Relaxed point defects in GdAl3 (Pm-3m)

Each is one defect in a periodic cell, named by the atoms that it adds and removes. Nearby atoms may have rearranged, and its site needn't be the most stable one. Unless it was free, the lattice is the bulk crystal's, which may come from another functional.

One Gd vacancy (Al36Gd11, net moment 7.8 μB), relaxed in r2SCAN:
47
Lattice="-4.2582 0 8.5164 -8.5164 8.5164 8.5164 -8.5164 -4.2582 -4.2582" pbc="T T T"
Al -8.525 -2.216 -2.216
Al -4.258 -2.129 -2.129
Al -10.651 -2.139 0.008
Al -6.4 -2.138 -0.013
Gd -8.532 -0.006 -0.006
Gd -4.275 -0.005 -0.005
Al -2.034 -0.003 2.042
Al -8.532 -2.129 2.135
Al -10.653 -0.005 2.139
Al -6.394 0.002 2.134
Al -12.767 2.129 2.129
Al -8.516 2.129 2.129
Al -4.266 2.129 2.129
Gd -4.248 -0.001 4.237
Al -10.737 -2.211 4.26
Gd -12.785 0.022 4.26
Gd -8.516 -0.01 4.268
Al -10.639 2.124 4.256
Al -6.379 2.119 4.263
Al -14.999 2.216 4.261
Gd -12.758 4.263 4.263
Gd -8.501 4.264 4.264
Gd -4.258 4.258 4.258
Al -14.995 4.26 6.305
Al -14.909 0.008 6.377
Al -10.659 -0.013 6.378
Al -12.79 2.135 6.387
Al -8.501 2.124 6.388
Al -6.382 4.25 6.398
Al -10.633 4.271 6.396
Al -6.296 -0.001 6.469
Al -4.258 2.048 6.469
Al -8.508 6.474 6.474
Al -6.293 2.042 8.513
Al -14.912 2.139 8.511
Al -10.652 2.134 8.518
Gd -8.506 4.237 8.515
Gd -17.043 4.26 8.538
Gd -12.775 4.268 8.507
Al -10.554 6.469 8.515
Al -14.897 4.256 10.64
Al -10.638 4.263 10.636
Al -12.759 6.388 10.64
Al -8.516 6.469 10.564
Al -19.257 4.261 10.732
Al -14.891 6.396 12.787
Al -10.64 6.398 12.766

One Al vacancy (Al35Gd12), relaxed in r2SCAN:
47
Lattice="-4.2582 0 8.5164 -8.5164 8.5164 8.5164 -8.5164 -4.2582 -4.2582" pbc="T T T"
Al -10.635 -2.137 0.001
Al -6.387 -2.099 0.012
Al -8.517 -2.13 2.129
Al -10.646 0 2.129
Al -6.382 -0.01 2.128
Al -2.1 -0.003 2.131
Al -12.774 2.129 2.13
Al -4.257 2.123 2.13
Al -14.904 2.098 4.246
Al -10.643 -2.105 4.259
Gd -12.776 -0.004 4.257
Gd -8.515 0.016 4.257
Gd -4.248 -0.002 4.266
Al -10.656 2.137 4.257
Al -6.387 2.129 4.258
Gd -4.26 4.242 4.26
Gd -17.013 4.252 4.278
Al -12.784 -2.115 6.392
Al -8.503 -2.099 6.384
Al -14.902 -0.054 6.389
Al -6.387 -0.016 6.391
Al -10.647 0.055 6.387
Al -12.765 2.114 6.383
Al -8.517 2.135 6.387
Al -4.263 2.12 6.398
Al -10.675 4.261 6.385
Al -6.392 4.269 6.388
Al -8.519 6.39 6.393
Gd -12.773 0.003 8.518
Gd -8.511 0.009 8.521
Al -14.906 2.103 8.517
Al -10.653 2.142 8.517
Al -6.38 2.116 8.516
Gd -8.522 4.249 8.512
Gd -17.018 4.253 8.513
Gd -12.796 4.263 8.495
Al -10.646 6.386 8.516
Al -12.77 2.138 10.635
Al -14.904 4.268 10.619
Al -10.646 4.275 10.641
Al -12.773 6.384 10.639
Al -8.53 6.356 10.649
Al -19.162 4.249 10.672
Gd -17.049 4.263 12.777
Gd -12.785 4.26 12.767
Al -14.91 6.393 12.776
Al -10.64 6.381 12.774
